Relaxed structures: I4/mmm Bi2O2Se(112) on Pnma GeS(100)

2 cells of Bi2O2Se(112) on 5 of GeS(100), with [1-10] along [011]; the film is strained by +4.1% and +3.6% in the plane and −2.6% along its normal. The learned potential PET-MAD placed the film on the substrate, for up to three pairs of terminations. DFT then relaxed up to 6 Å on each side of the interface, with the rest of the substrate held and the rest of the film rigid, and the same atoms of each slab alone.

The interface (36 Bi, 50 Ge, 36 O, 50 S and 18 Se atoms), relaxed in r2SCAN+rVV10:
190
Lattice="3.6021 4.4093 0 -10.8062 8.8186 0 0 0 60.48" pbc="T T F"
Ge -0.901 2.646 6.923
Ge -8.105 7.055 6.923
Ge -4.503 7.055 6.923
Ge -0.901 7.055 6.923
Ge -8.105 11.464 6.923
S -2.699 4.247 7.234
S 0.903 4.247 7.234
S -9.903 8.656 7.234
S -6.301 8.656 7.234
S -2.699 8.656 7.234
S -0.897 2.056 9.265
S -4.499 6.465 9.265
S -0.897 6.465 9.265
S -8.101 10.875 9.265
S -4.499 10.875 9.265
Ge -2.698 4.867 9.566
Ge 0.904 4.867 9.566
Ge -9.902 9.276 9.566
Ge -6.3 9.276 9.566
Ge -2.698 9.276 9.566
Ge -4.503 3.83 12.288
Ge -0.9 3.83 12.288
Ge 2.702 3.83 12.288
Ge -8.105 8.239 12.288
Ge -4.503 8.239 12.288
S -2.702 2.235 12.583
S 0.901 2.235 12.583
S -6.304 6.644 12.583
S -2.702 6.644 12.583
S -6.304 11.054 12.583
S -4.503 4.44 14.653
S -0.9 4.44 14.653
S 2.702 4.44 14.653
S -8.105 8.849 14.653
S -4.503 8.849 14.653
Ge 0.9 1.626 14.948
Ge -6.304 6.035 14.948
Ge -2.702 6.035 14.948
Ge 0.9 6.035 14.948
Ge -6.304 10.444 14.948
Ge -0.9 2.784 17.547
Ge -8.105 7.193 17.547
Ge -4.503 7.193 17.547
Ge -0.901 7.193 17.547
Ge -8.105 11.602 17.547
S -2.702 4.379 17.843
S 0.901 4.379 17.843
S -9.906 8.788 17.843
S -6.304 8.788 17.843
S -2.702 8.788 17.843
S -0.9 2.174 19.912
S -4.503 6.584 19.912
S -0.9 6.584 19.912
S -8.105 10.993 19.912
S -4.503 10.993 19.912
Ge -2.702 4.988 20.208
Ge 0.9 4.988 20.208
Ge -9.906 9.398 20.208
Ge -6.304 9.398 20.208
Ge -2.702 9.398 20.208
Ge -4.503 3.83 22.807
Ge -0.9 3.83 22.807
Ge 2.702 3.83 22.807
Ge -8.105 8.239 22.807
Ge -4.503 8.239 22.807
S -2.702 2.235 23.102
S 0.901 2.235 23.102
S -6.304 6.644 23.102
S -2.702 6.644 23.102
S -6.304 11.054 23.102
S -4.503 4.44 25.172
S -0.9 4.44 25.172
S 2.702 4.44 25.172
S -8.105 8.849 25.172
S -4.503 8.849 25.172
Ge 0.9 1.626 25.467
Ge -6.304 6.035 25.467
Ge -2.702 6.035 25.467
Ge 0.9 6.035 25.467
Ge -6.304 10.444 25.467
Ge -8.113 7.185 28.116
Ge -0.897 2.67 28.232
Ge -4.512 7.145 28.153
Ge -0.928 7.097 28.239
Ge -8.098 11.537 28.19
S -9.929 8.731 28.348
S -6.279 8.783 28.434
S -2.719 4.266 28.496
S 0.889 4.316 28.484
S -2.71 8.715 28.474
S -4.515 6.471 30.517
S -8.102 6.642 30.486
S -0.893 2.103 30.591
S -0.943 6.495 30.63
S -8.089 10.903 30.591
Ge 0.897 4.986 30.777
Ge -6.238 9.38 30.768
Ge -2.763 9.413 30.802
Ge -2.754 4.801 30.865
Ge -9.893 9.231 30.869
Bi 1.445 3.575 33.526
Bi -4.01 7.885 33.554
Se -10.068 9.311 33.826
O -0.713 3.661 33.877
Se -4.652 4.873 33.894
O 0.969 5.707 33.877
O -6.158 7.975 33.887
O -4.479 10.023 33.891
Bi -1.157 5.739 34.468
Bi -6.605 10.071 34.472
Bi -1.342 2.202 35.432
Bi -6.789 6.518 35.439
O -1.843 4.465 36.186
O -0.05 6.639 36.188
O -7.261 8.832 36.198
O -5.496 11.024 36.182
Se 1.823 3.295 36.259
Se -3.597 7.689 36.264
Bi -4.043 4.401 36.792
Bi -9.47 8.775 36.821
Bi -0.562 5.231 38.066
Bi -5.979 9.608 38.058
Se -0.96 1.859 38.683
O -2.751 5.188 38.679
Se -6.363 6.268 38.683
O -0.979 7.359 38.679
O -8.154 9.597 38.679
O -6.383 11.769 38.679
Bi 2.196 2.95 39.328
Bi -3.207 7.36 39.328
Bi -3.24 3.734 40.458
Bi -8.643 8.143 40.458
Se -0.066 4.804 41.122
O -3.688 5.896 41.118
O -1.858 8.133 41.117
Se -5.469 9.213 41.122
O -9.092 10.305 41.118
O -7.261 12.543 41.117
Bi -0.513 1.487 41.767
Bi -5.916 5.896 41.767
Bi -2.347 6.68 42.896
Bi -7.75 11.089 42.896
O 0.836 2.26 43.556
Se -2.775 3.34 43.561
O 2.608 4.432 43.556
O -4.567 6.67 43.556
Se -8.178 7.75 43.561
O -2.795 8.841 43.556
Bi 0.38 4.432 44.206
Bi -5.023 8.841 44.206
Bi 0.347 0.806 45.335
Bi -5.056 5.216 45.335
O -0.101 2.968 45.995
O 1.729 5.206 45.995
Se -1.882 6.286 46
O -5.504 7.377 45.995
O -3.674 9.615 45.995
Se -7.285 10.695 46
Bi -2.329 2.968 46.645
Bi -7.732 7.378 46.645
Bi 1.24 3.752 47.774
Bi -4.163 8.161 47.774
O -0.98 3.742 48.434
Se -4.591 4.822 48.438
O 0.792 5.914 48.434
O -6.383 8.151 48.434
Se -9.994 9.231 48.438
O -4.611 10.323 48.434
Bi -1.435 5.914 49.084
Bi -6.838 10.323 49.084
Bi -1.531 2.327 50.288
Bi -6.934 6.736 50.288
Se 1.681 3.367 50.876
O -1.886 4.479 50.921
O -0.117 6.65 50.919
Se -3.722 7.777 50.876
O -7.289 8.889 50.921
O -5.52 11.059 50.919
Bi -4.249 4.548 51.705
Bi -9.652 8.957 51.705
Bi -0.786 5.399 52.638
Bi -6.189 9.808 52.638
Se -0.866 1.78 53.194
O -2.908 5.426 53.243
Se -6.269 6.189 53.194
O -1.234 7.468 53.246
O -8.311 9.836 53.243
O -6.637 11.877 53.246
Bi 1.998 3.132 53.54
Bi -3.405 7.542 53.54

The strained slab of I4/mmm Bi2O2Se(112) alone (36 Bi, 36 O and 18 Se atoms), relaxed in r2SCAN+rVV10:
90
Lattice="3.6021 4.4093 0 -10.8062 8.8186 0 0 0 33.6" pbc="T T F"
Bi 1.455 3.576 6.807
Bi -3.948 7.984 6.807
O -0.712 3.64 7.112
Se -4.692 4.905 7.135
O 0.954 5.681 7.112
O -6.115 8.05 7.113
Se -10.095 9.314 7.135
O -4.449 10.09 7.112
Bi -1.173 5.716 7.71
Bi -6.577 10.125 7.71
Bi -1.328 2.171 8.65
Bi -6.731 6.58 8.65
O -1.859 4.469 9.418
O -0.09 6.633 9.418
O -7.262 8.879 9.418
O -5.493 11.042 9.418
Se 1.784 3.297 9.465
Se -3.619 7.706 9.465
Bi -4.052 4.388 10.008
Bi -9.455 8.797 10.008
Bi -0.582 5.238 11.303
Bi -5.985 9.647 11.304
Se -0.966 1.867 11.921
O -2.758 5.197 11.916
Se -6.369 6.277 11.921
O -0.986 7.368 11.917
O -8.161 9.606 11.916
O -6.389 11.778 11.917
Bi 2.19 2.959 12.566
Bi -3.213 7.369 12.566
Bi -3.247 3.743 13.695
Bi -8.65 8.152 13.695
Se -0.073 4.813 14.36
O -3.695 5.905 14.356
O -1.864 8.142 14.355
Se -5.476 9.222 14.36
O -9.098 10.314 14.356
O -7.267 12.552 14.355
Bi -0.519 1.496 15.005
Bi -5.922 5.905 15.005
Bi -2.354 6.688 16.134
Bi -7.757 11.098 16.134
O 0.83 2.269 16.794
Se -2.782 3.349 16.799
O 2.601 4.441 16.794
O -4.573 6.678 16.794
Se -8.185 7.758 16.799
O -2.802 8.85 16.794
Bi 0.374 4.441 17.444
Bi -5.029 8.85 17.444
Bi 0.341 0.815 18.573
Bi -5.062 5.225 18.573
O -0.107 2.977 19.233
O 1.723 5.215 19.233
Se -1.889 6.295 19.237
O -5.511 7.386 19.233
O -3.68 9.624 19.233
Se -7.292 10.704 19.237
Bi -2.335 2.977 19.883
Bi -7.738 7.386 19.883
Bi 1.234 3.761 21.012
Bi -4.169 8.17 21.012
O -0.986 3.751 21.672
Se -4.597 4.831 21.676
O 0.786 5.923 21.672
O -6.389 8.16 21.672
Se -10.001 9.24 21.676
O -4.617 10.332 21.672
Bi -1.442 5.923 22.322
Bi -6.845 10.332 22.322
Bi -1.537 2.336 23.526
Bi -6.94 6.745 23.526
Se 1.674 3.376 24.114
Se -3.729 7.785 24.114
O -1.892 4.488 24.159
O -0.124 6.659 24.157
O -7.295 8.898 24.159
O -5.527 11.068 24.157
Bi -4.255 4.557 24.943
Bi -9.659 8.966 24.943
Bi -0.792 5.408 25.876
Bi -6.196 9.817 25.876
Se -0.873 1.789 26.432
Se -6.276 6.198 26.432
O -2.914 5.435 26.481
O -1.24 7.477 26.483
O -8.317 9.845 26.481
O -6.643 11.886 26.483
Bi 1.991 3.141 26.778
Bi -3.412 7.551 26.778
